Relaxed structures: P2/c InNbO4(110) on F-43m ZnS(110)

1 cell of InNbO4(110) on 2 of ZnS(110), with [001] along [001]; the film is strained by +4.5% and +0.5% in the plane and −2.3% along its normal. The learned potential PET-MAD placed the film on the substrate, for up to three pairs of terminations. DFT then relaxed up to 6 Å on each side of the interface, with the rest of the substrate held and the rest of the film rigid, and the same atoms of each slab alone.

The interface (10 In, 10 Nb, 40 O, 20 S and 20 Zn atoms), relaxed in r2SCAN+rVV10:
100
Lattice="0 5.3705 0 -7.595 0 0 0 0 50.4" pbc="T T F"
S -3.799 4.121 6.881
S -0.002 4.121 6.881
Zn -5.699 3.067 7.446
Zn -1.902 3.067 7.446
Zn -7.593 5.366 8.821
Zn -3.796 5.366 8.821
S -5.695 1.343 8.923
S -1.898 1.343 8.923
Zn -5.695 2.696 10.829
Zn -1.898 2.696 10.829
S -7.594 4.047 10.78
S -3.796 4.047 10.78
Zn -3.798 0 12.7
Zn 0 0 12.7
S -5.696 1.343 12.7
S -1.899 1.343 12.7
Zn -5.696 2.685 14.598
Zn -1.899 2.685 14.598
S -3.798 4.028 14.598
S 0 4.028 14.598
Zn -3.798 0 16.497
Zn 0 0 16.497
S -5.696 1.343 16.497
S -1.899 1.343 16.497
Zn -5.696 2.685 18.396
Zn -1.899 2.685 18.396
S -3.798 4.028 18.396
S 0 4.028 18.396
Zn -3.787 0.005 20.292
S -5.698 1.331 20.269
S -1.891 1.345 20.309
Zn -0.005 5.356 20.306
Zn -5.669 2.694 22.141
Zn -1.903 2.655 22.224
S -3.769 4.043 22.187
S -0.013 4.024 22.212
S -5.693 1.358 24.019
Zn -7.568 0.058 24.104
S -1.935 1.366 24.222
Zn -3.894 5.291 24.183
O -4.126 3.635 25.333
O -7.481 3.958 25.497
In -1.993 3.216 26.021
Nb -5.855 3.166 26.102
O -6.37 1.571 26.776
O -2.463 5.114 26.777
O -5.461 4.04 27.73
O -1.631 2.236 27.837
Nb -2.523 0.488 28.449
In -6.316 0.49 28.532
O -4.227 1.326 28.605
O -0.583 4.86 28.709
O -6.851 2.377 29.516
O -2.901 4.189 29.46
In -4.749 3.16 29.679
Nb -0.958 3.174 29.651
O -1.889 1.477 30.225
O -5.69 5.004 30.392
O -0.834 3.926 31.381
O -4.648 2.114 31.531
Nb -5.647 0.425 32.111
In -1.823 0.415 32.062
O -7.339 1.223 32.267
O -3.684 4.778 32.302
O -2.333 2.301 33.125
O -5.985 4.112 33.088
Nb -4.025 3.101 33.282
In -0.253 3.11 33.331
O -5.018 1.407 33.86
O -1.238 4.97 34.012
O -3.969 3.873 35.012
O -0.187 2.061 35.162
In -4.958 0.362 35.692
Nb -1.187 0.372 35.742
O -2.878 1.17 35.898
O -6.819 4.725 35.933
O -1.524 4.059 36.719
O -5.468 2.248 36.756
Nb -7.159 3.048 36.913
In -3.387 3.056 36.962
O -0.558 1.354 37.491
O -4.373 4.917 37.643
O -7.102 3.843 38.632
O -3.327 1.987 38.787
In -0.476 0.308 39.31
Nb -4.27 0.301 39.376
O -5.956 1.123 39.546
O -2.31 4.645 39.586
O -4.619 3.986 40.34
O -0.965 2.148 40.351
In -6.482 3.011 40.52
Nb -2.663 2.95 40.563
O -3.582 1.21 41.161
O -7.337 4.875 41.245
O -2.686 3.571 42.285
O -6.683 2.163 42.401
Nb -7.045 0.45 42.835
In -3.251 0.086 42.894
O -1.227 0.422 43.531
O -5.304 5.32 43.466

The strained slab of P2/c InNbO4(110) alone (10 In, 10 Nb and 40 O atoms), relaxed in r2SCAN+rVV10:
60
Lattice="0 5.3705 0 -7.595 0 0 0 0 32" pbc="T T F"
O -3.965 3.065 6.961
O -7.48 3.551 7.037
In -1.941 3.39 7.601
Nb -5.741 3.044 7.662
O -6.109 1.337 8.107
O -2.502 5.274 8.224
O -1.61 2.268 9.347
O -5.45 3.978 9.256
Nb -2.527 0.529 9.946
In -6.302 0.476 9.988
O -4.226 1.327 10.159
O -0.576 4.868 10.168
O -2.885 4.204 10.928
O -6.843 2.36 10.97
Nb -0.935 3.184 11.133
In -4.727 3.172 11.193
O -1.873 1.498 11.723
O -5.694 5.009 11.883
O -0.822 3.934 12.871
O -4.636 2.121 13.021
Nb -5.635 0.433 13.601
In -1.811 0.422 13.552
O -7.326 1.23 13.758
O -3.672 4.786 13.792
O -2.321 2.308 14.615
O -5.973 4.12 14.578
Nb -4.012 3.108 14.772
In -0.241 3.117 14.821
O -5.006 1.415 15.35
O -1.226 4.978 15.502
O -3.957 3.881 16.502
O -0.175 2.068 16.652
In -4.945 0.369 17.182
Nb -1.174 0.38 17.232
O -2.866 1.177 17.388
O -6.807 4.733 17.423
O -5.455 2.255 18.246
O -1.512 4.067 18.209
Nb -7.147 3.055 18.403
In -3.375 3.064 18.452
O -0.546 1.362 18.981
O -4.36 4.924 19.133
O -7.09 3.851 20.122
O -3.315 1.994 20.277
In -0.464 0.316 20.8
Nb -4.257 0.308 20.866
O -5.943 1.131 21.037
O -2.297 4.653 21.076
O -0.953 2.156 21.841
O -4.606 3.994 21.83
In -6.47 3.018 22.01
Nb -2.65 2.958 22.053
O -3.57 1.218 22.651
O -7.325 4.883 22.735
O -2.674 3.579 23.775
O -6.671 2.171 23.891
Nb -7.033 0.458 24.325
In -3.239 0.094 24.384
O -1.215 0.43 25.021
O -5.292 5.327 24.956
